Relaxed structures: I4/mmm Pt2Si(112) on R32 Ni3S2(01-12)

3 cells of Pt2Si(112) on 3 of Ni3S2(01-12), with [1-31] along [2-201]; the film is strained by +2.1% and −1.8% in the plane and +0.1% along its normal. The learned potential PET-MAD placed the film on the substrate, for up to three pairs of terminations. DFT then relaxed up to 6 Å on each side of the interface, with the rest of the substrate held and the rest of the film rigid, and the same atoms of each slab alone.

The interface (45 Ni, 36 Pt, 30 S and 18 Si atoms), relaxed in r2SCAN+rVV10:
129
Lattice="4.0214 5.6594 0 -8.0427 5.6594 0 0 0 38.4" pbc="T T F"
Ni -2.472 2.153 6.78
Ni -6.493 7.812 6.78
Ni -2.472 7.812 6.78
S -0.499 2.856 6.969
S -4.521 8.515 6.969
S -0.499 8.515 6.969
S -6.792 5.726 7.213
S -2.77 5.726 7.213
S 1.251 5.726 7.213
Ni -4.769 4.9 7.75
Ni -0.748 4.9 7.75
Ni 3.273 4.9 7.75
Ni 0.142 1.425 8.601
Ni -3.879 7.085 8.601
Ni 0.142 7.085 8.601
Ni -6.812 4.926 9.268
Ni -2.791 4.926 9.268
Ni 1.231 4.926 9.268
S -2.89 2.82 10.047
S 1.131 2.82 10.047
S -4.836 5.646 9.974
S -0.815 5.646 9.974
S 3.207 5.646 9.974
S -2.89 8.48 10.047
Ni -0.894 2.097 10.722
Ni -4.915 7.756 10.722
Ni -0.894 7.756 10.722
Ni -3.884 4.273 11.426
Ni 0.137 4.273 11.426
Ni -3.884 9.933 11.426
Ni -2.888 2.108 12.166
Ni 1.133 2.108 12.166
Ni -2.888 7.767 12.166
S -0.894 2.83 12.846
S -4.915 8.489 12.846
S -0.894 8.489 12.846
S -6.954 5.659 12.886
S -2.933 5.659 12.886
S 1.089 5.659 12.886
Ni -4.96 4.937 13.565
Ni -0.938 4.937 13.565
Ni 3.083 4.937 13.565
Ni 0.078 1.444 14.294
Ni -3.943 7.104 14.294
Ni 0.078 7.104 14.294
Ni -6.952 4.938 15.007
Ni -2.942 4.946 15.04
Ni 1.074 4.942 15.032
S 1.009 2.84 15.715
S -4.962 5.644 15.71
S -0.946 5.652 15.718
S 3.08 5.675 15.679
S -2.98 8.483 15.708
S -2.991 2.856 15.763
Ni -0.994 2.149 16.409
Ni -5.035 7.752 16.372
Ni -0.978 7.758 16.415
Ni -4.007 9.92 17.093
Ni -4.03 4.274 17.218
Ni 0.034 4.317 17.232
Ni 0.999 2.115 17.841
Ni -3.005 7.742 17.824
Ni -2.931 2.116 17.909
S -5.055 8.488 18.441
S -7.103 5.667 18.532
S 1.234 5.662 18.474
S -1.045 8.464 18.518
S -1.001 2.983 18.648
S -3.253 5.72 18.786
Ni 3.043 4.785 19.325
Ni -5.21 4.824 19.459
Ni -0.298 6.638 19.55
Ni -0.104 1.356 19.925
Ni -1.732 4.688 19.959
Ni -4.116 7.406 19.979
Si -1.299 9.167 21.446
Pt 2.076 3.992 21.523
Si 0.066 5.42 21.45
Si -6.572 7.349 21.515
Pt -3.34 10.606 21.452
Pt -2.005 6.848 21.574
Pt 0.69 7.825 21.629
Pt -0.611 3.101 21.661
Pt -4.739 5.844 21.788
Pt -2.62 8.75 23.54
Si -4.626 10.152 23.467
Pt 0.077 1.167 23.574
Si -1.956 2.571 23.56
Pt -1.275 4.955 23.609
Pt 1.394 5.869 23.563
Si -3.268 6.377 23.59
Pt -5.307 7.806 23.648
Pt -3.955 3.989 23.651
Pt -0.616 3.049 25.599
Pt 2.081 4.011 25.596
Si 0.062 5.408 25.577
Pt -4.632 5.886 25.614
Pt -1.957 6.844 25.594
Si -6.656 7.301 25.594
Pt 0.742 7.754 25.606
Si -1.29 9.186 25.587
Pt -3.302 10.597 25.575
Pt 0.064 1.17 27.609
Si -1.95 2.58 27.619
Pt -3.966 3.995 27.61
Pt -1.277 4.942 27.609
Pt 1.395 5.882 27.61
Si -3.29 6.353 27.619
Pt -5.307 7.768 27.61
Pt -2.617 8.716 27.609
Si -4.63 10.126 27.619
Pt -0.611 3.071 29.593
Pt 2.06 4.011 29.594
Pt -4.642 5.897 29.594
Pt -1.951 6.844 29.593
Pt 0.719 7.784 29.594
Pt -3.292 10.617 29.593
Si 0.057 5.426 29.686
Si -6.645 7.312 29.686
Si -1.283 9.198 29.686
Pt 0.016 1.179 31.561
Pt -3.922 4.033 31.561
Pt -1.324 4.952 31.561
Pt 1.439 5.919 31.561
Pt -5.263 7.806 31.561
Pt -2.665 8.725 31.561
Si -1.954 2.607 31.668
Si -3.295 6.38 31.668
Si -4.635 10.153 31.668

The slab of R32 Ni3S2(01-12) alone (45 Ni and 30 S atoms), relaxed in r2SCAN+rVV10:
75
Lattice="4.0214 5.6594 0 -8.0427 5.6594 0 0 0 26.88" pbc="T T F"
Ni -2.472 2.153 6.912
Ni -6.493 7.812 6.912
Ni -2.472 7.812 6.912
S -0.499 2.856 7.102
S -4.521 8.515 7.102
S -0.499 8.515 7.102
S -6.792 5.726 7.345
S -2.77 5.726 7.345
S 1.251 5.726 7.345
Ni -4.769 4.9 7.883
Ni -0.748 4.9 7.883
Ni 3.273 4.9 7.883
Ni 0.142 1.425 8.733
Ni -3.879 7.085 8.733
Ni 0.142 7.085 8.733
Ni -6.812 4.926 9.4
Ni -2.791 4.926 9.4
Ni 1.231 4.926 9.4
S -4.836 5.646 10.106
S -0.815 5.646 10.106
S 3.207 5.646 10.106
S -2.89 2.82 10.18
S 1.131 2.82 10.18
S -2.89 8.48 10.18
Ni -0.894 2.097 10.855
Ni -4.915 7.756 10.855
Ni -0.894 7.756 10.855
Ni -3.884 4.273 11.559
Ni 0.137 4.273 11.559
Ni -3.884 9.933 11.559
Ni -2.888 2.108 12.299
Ni 1.133 2.108 12.299
Ni -2.888 7.767 12.299
S -0.894 2.83 12.979
S -6.954 5.659 13.018
S -2.933 5.659 13.018
S 1.089 5.659 13.018
S -4.915 8.489 12.979
S -0.894 8.489 12.979
Ni -4.96 4.937 13.698
Ni -0.938 4.937 13.698
Ni 3.083 4.937 13.698
Ni 0.078 1.444 14.427
Ni -3.943 7.104 14.427
Ni 0.078 7.104 14.427
Ni -2.938 4.933 15.138
Ni 1.101 4.904 15.125
Ni -2.94 10.542 15.15
S -5.043 5.714 15.74
S 3.125 5.588 15.849
S -0.973 5.71 15.768
S 0.972 2.832 15.932
S -2.966 2.861 15.922
S -2.926 8.425 15.913
Ni -5.062 7.699 16.598
Ni -0.921 7.758 16.69
Ni -0.998 1.951 16.774
Ni -0.074 4.426 17.153
Ni -3.855 5.113 17.34
Ni -3.955 9.819 17.277
Ni -3.034 7.529 18.005
Ni -2.921 3.02 18.088
Ni 1.174 2.647 18.16
Ni 0.192 0.538 18.555
Ni 2.179 4.847 18.733
Ni -1.782 5.24 18.717
Ni 0.299 6.426 18.735
Ni -1.426 9.299 18.663
S -1.69 1.406 18.898
Ni -5.234 6.339 18.88
S -4.854 8.508 18.856
S 0.144 4.273 19.327
S -3.698 4.719 19.467
S -1.475 7.303 19.493
S -6.666 5.072 19.799

The strained slab of I4/mmm Pt2Si(112) alone (36 Pt and 18 Si atoms), relaxed in r2SCAN+rVV10:
54
Lattice="4.0214 5.6594 0 -8.0427 5.6594 0 0 0 24" pbc="T T F"
Si 0.02 5.4 6.879
Si -6.683 7.286 6.879
Si -1.321 9.172 6.879
Pt -0.586 3.06 7.035
Pt 1.965 3.966 7.035
Pt -4.737 5.853 7.035
Pt -1.926 6.833 7.035
Pt 0.625 7.739 7.035
Pt -3.267 10.606 7.035
Si -1.991 2.571 8.904
Si -3.332 6.343 8.904
Si -4.672 10.116 8.904
Pt 0.017 1.149 8.994
Pt -3.999 3.992 8.994
Pt -1.324 4.922 8.994
Pt 1.363 5.879 8.994
Pt -5.339 7.765 8.994
Pt -2.664 8.695 8.994
Pt -0.66 3.041 10.988
Pt 2.038 3.988 10.989
Si 0.019 5.401 10.967
Pt -4.664 5.875 10.989
Pt -2 6.814 10.988
Si -6.684 7.288 10.967
Pt 0.697 7.761 10.989
Si -1.322 9.174 10.967
Pt -3.341 10.587 10.988
Pt 0.022 1.159 12.999
Si -1.991 2.569 13.009
Pt -4.008 3.985 13
Pt -1.318 4.932 12.999
Pt 1.354 5.871 13
Si -3.332 6.342 13.009
Pt -5.348 7.758 13
Pt -2.659 8.705 12.999
Si -4.672 10.115 13.009
Pt -0.653 3.06 14.983
Pt 2.019 4 14.984
Pt -4.684 5.887 14.984
Pt -1.993 6.833 14.983
Pt 0.678 7.773 14.984
Pt -3.333 10.606 14.983
Si 0.015 5.415 15.076
Si -6.687 7.301 15.076
Si -1.325 9.188 15.076
Pt -0.025 1.169 16.952
Pt -3.964 4.022 16.951
Pt -1.366 4.941 16.952
Pt 1.398 5.909 16.951
Pt -5.304 7.795 16.951
Pt -2.706 8.714 16.952
Si -1.996 2.596 17.058
Si -3.336 6.369 17.058
Si -4.677 10.142 17.058

The interface (45 Ni, 36 Pt, 30 S and 18 Si atoms), relaxed in r2SCAN+rVV10:
129
Lattice="4.0214 5.6594 0 -8.0427 5.6594 0 0 0 38.4" pbc="T T F"
Ni -3.285 4.195 6.617
Ni 0.736 4.195 6.617
Ni -3.285 9.855 6.617
Ni -2.554 2.078 7.271
Ni 1.467 2.078 7.271
Ni -2.554 7.737 7.271
S -0.595 2.827 7.47
S -4.617 8.486 7.47
S -0.595 8.486 7.47
S -6.745 5.735 7.841
S -2.724 5.735 7.841
S 1.297 5.735 7.841
Ni -4.797 4.909 8.421
Ni -0.776 4.909 8.421
Ni 3.246 4.909 8.421
Ni 0.137 1.45 9.179
Ni -3.885 7.109 9.179
Ni 0.137 7.109 9.179
Ni -6.825 4.935 9.897
Ni -2.803 4.935 9.897
Ni 1.218 4.935 9.897
S -2.897 2.824 10.627
S 1.125 2.824 10.627
S -4.842 5.659 10.577
S -0.821 5.659 10.577
S 3.201 5.659 10.577
S -2.897 8.484 10.627
Ni -0.899 2.106 11.308
Ni -4.92 7.766 11.308
Ni -0.899 7.766 11.308
Ni -3.904 4.274 12.029
Ni 0.117 4.274 12.029
Ni -3.904 9.933 12.029
Ni -2.888 2.108 12.758
Ni 1.133 2.108 12.758
Ni -2.888 7.767 12.758
S -0.894 2.83 13.438
S -4.915 8.489 13.438
S -0.894 8.489 13.438
S -6.954 5.659 13.477
S -2.933 5.659 13.477
S 1.089 5.659 13.477
Ni -4.96 4.937 14.157
Ni -0.938 4.937 14.157
Ni 3.083 4.937 14.157
Ni 0.101 1.442 14.893
Ni -3.965 7.103 14.899
Ni 0.074 7.09 14.872
Ni -6.965 4.934 15.632
Ni -2.922 4.937 15.586
Ni 1.091 4.939 15.612
S -2.974 2.816 16.287
S -0.934 5.641 16.29
S -4.968 5.674 16.276
S 3.077 5.664 16.278
S 1.069 2.846 16.36
S -3.022 8.49 16.351
Ni -0.96 2.089 16.993
Ni -1.029 7.742 16.974
Ni -5.034 7.774 17.082
Ni -3.983 4.254 17.632
Ni 0.083 4.25 17.752
Ni -4.021 9.963 17.774
Ni 0.983 7.705 18.418
Ni -3.017 7.775 18.552
Ni 1.05 2.168 18.805
S -1.048 2.795 19.035
S -0.958 8.539 19.036
S -7.074 5.688 19.182
S -3.102 5.658 19.152
S 0.881 5.698 19.342
S -4.945 8.603 19.258
Ni -5.098 4.963 19.65
Ni -1.138 4.835 19.756
Ni 2.911 5.088 19.962
Si -7.559 5.551 21.598
Pt 1.1 2.254 21.702
Si -0.863 3.72 21.73
Pt -2.947 5.129 21.671
Pt -0.183 6.178 21.718
Pt -4.273 8.787 21.668
Pt -1.512 1.342 21.769
Si -2.208 7.45 21.81
Pt -5.646 4.1 21.899
Pt -2.196 3.226 23.728
Pt 0.489 4.158 23.741
Si -4.199 4.634 23.711
Pt 3.183 5.046 23.737
Si 1.19 6.492 23.696
Si -5.584 8.384 23.662
Pt -6.252 6.05 23.761
Pt -3.569 6.985 23.773
Pt -0.829 7.891 23.815
Pt -1.533 1.302 25.739
Si -0.853 3.653 25.741
Si -7.562 5.548 25.744
Pt 1.162 2.253 25.757
Pt -5.537 4.139 25.751
Pt -2.865 5.079 25.752
Pt -0.17 6.005 25.766
Si -2.197 7.438 25.766
Pt -4.216 8.848 25.764
Pt -2.187 3.185 27.771
Pt 0.485 4.124 27.77
Si -4.204 4.6 27.779
Pt 3.175 5.071 27.771
Pt -6.217 6.011 27.77
Si 1.158 6.487 27.779
Pt -3.528 6.958 27.771
Pt -0.856 7.897 27.77
Si -5.545 8.373 27.779
Pt -1.511 1.283 29.755
Pt 1.16 2.223 29.754
Si -0.849 3.641 29.847
Pt -5.543 4.109 29.754
Pt -2.852 5.056 29.755
Si -7.551 5.528 29.847
Pt -0.181 5.996 29.754
Si -2.189 7.414 29.847
Pt -4.192 8.829 29.755
Pt -2.231 3.147 31.722
Pt 0.532 4.115 31.722
Pt 3.131 5.034 31.722
Pt -6.17 6.001 31.722
Pt -3.572 6.92 31.722
Pt -0.808 7.888 31.722
Si -4.199 4.573 31.829
Si 1.162 6.46 31.829
Si -5.54 8.346 31.829

The interface (45 Ni, 36 Pt, 30 S and 18 Si atoms), relaxed in r2SCAN+rVV10:
129
Lattice="4.0214 5.6594 0 -8.0427 5.6594 0 0 0 40.32" pbc="T T F"
S -6.987 5.735 7.168
S -2.965 5.735 7.168
S 1.056 5.735 7.168
Ni -4.98 5.271 7.829
Ni -0.959 5.271 7.829
Ni 3.062 5.271 7.829
Ni 0.332 1.447 8.701
Ni -3.69 7.107 8.701
Ni 0.332 7.107 8.701
Ni -2.889 4.856 9.249
Ni 1.132 4.856 9.249
Ni -2.889 10.515 9.249
S -2.86 2.838 10.028
S 1.162 2.838 10.028
S -4.897 5.641 9.965
S -0.876 5.641 9.965
S 3.146 5.641 9.965
S -2.86 8.497 10.028
Ni -0.885 2.088 10.694
Ni -4.906 7.747 10.694
Ni -0.885 7.747 10.694
Ni -3.912 4.27 11.407
Ni 0.109 4.27 11.407
Ni -3.912 9.93 11.407
Ni -2.883 2.113 12.144
Ni 1.138 2.113 12.144
Ni -2.883 7.772 12.144
S -0.894 2.83 12.828
S -4.915 8.489 12.828
S -0.894 8.489 12.828
S -6.954 5.659 12.867
S -2.933 5.659 12.867
S 1.089 5.659 12.867
Ni -4.96 4.937 13.547
Ni -0.938 4.937 13.547
Ni 3.083 4.937 13.547
Ni 0.078 1.444 14.276
Ni -3.943 7.104 14.276
Ni 0.078 7.104 14.276
Ni -6.948 4.937 15.005
Ni -2.927 4.937 15.005
Ni 1.094 4.937 15.005
S -2.972 2.829 15.707
S 1.039 2.83 15.716
S -4.954 5.659 15.685
S -0.933 5.659 15.685
S 3.089 5.659 15.685
S -2.972 8.495 15.695
Ni -0.978 2.102 16.404
Ni -5.005 7.77 16.394
Ni -0.967 7.769 16.388
Ni -4.012 4.261 17.127
Ni 0.034 4.262 17.139
Ni -4.004 9.933 17.137
Ni -2.967 2.091 17.829
Ni -2.95 7.766 17.793
Ni 1.039 2.095 17.861
S -1.01 2.8 18.549
S -3.04 5.647 18.535
S -5.037 8.512 18.507
S -1.013 8.52 18.538
S 0.999 5.62 18.635
S -7.069 5.654 18.605
Ni -1.067 4.864 19.237
Ni 2.992 4.856 19.322
Ni -5.117 4.951 19.277
Ni -0.054 7.138 19.846
Ni -3.991 7.271 19.84
Ni -0.067 1.448 19.921
Ni -3.104 5.099 20.721
Ni 0.863 5.031 20.93
S -1.211 5.944 21.142
Ni -6.998 5.245 21.159
S -4.935 6.056 21.216
S 2.941 5.83 21.268
Si 0.985 3.515 22.897
Pt -3.752 3.962 23.037
Pt -2.483 8.701 22.999
Pt 0.255 1.221 23.119
Si -0.463 7.405 23.087
Pt -5.144 7.771 23.09
Pt -1.026 4.782 23.165
Si -5.867 5.291 23.224
Pt 1.483 5.993 23.232
Si -3.767 8.218 25.013
Pt -0.418 3.019 25.139
Pt 2.244 3.956 25.087
Si -2.463 4.449 25.051
Pt -4.466 5.855 25.128
Si 2.917 6.351 25.121
Pt -1.785 6.807 25.088
Pt 0.881 7.783 25.194
Pt -3.163 10.579 25.2
Si 0.915 3.505 27.115
Pt -3.787 3.982 27.148
Pt -1.122 4.915 27.12
Si -5.796 5.395 27.147
Pt 1.581 5.845 27.136
Si -0.46 7.272 27.134
Pt -5.114 7.753 27.123
Pt -2.459 8.682 27.13
Pt 0.227 1.164 27.165
Pt -0.437 3.034 29.153
Pt 2.236 3.974 29.154
Si -2.45 4.445 29.162
Pt -4.467 5.86 29.154
Si 2.912 6.331 29.162
Pt -1.777 6.807 29.153
Pt 0.895 7.747 29.154
Si -3.79 8.217 29.162
Pt -3.117 10.58 29.153
Pt 0.229 1.163 31.136
Pt -3.802 3.989 31.137
Pt -1.111 4.936 31.136
Pt 1.56 5.876 31.137
Pt -5.143 7.762 31.137
Pt -2.452 8.709 31.136
Si 0.897 3.517 31.229
Si -5.805 5.404 31.229
Si -0.444 7.29 31.229
Pt -0.484 3.044 33.105
Pt 2.279 4.011 33.105
Pt -4.423 5.898 33.105
Pt -1.825 6.817 33.105
Pt 0.939 7.784 33.105
Pt -3.165 10.59 33.105
Si -2.454 4.472 33.212
Si 2.907 6.358 33.212
Si -3.795 8.245 33.212
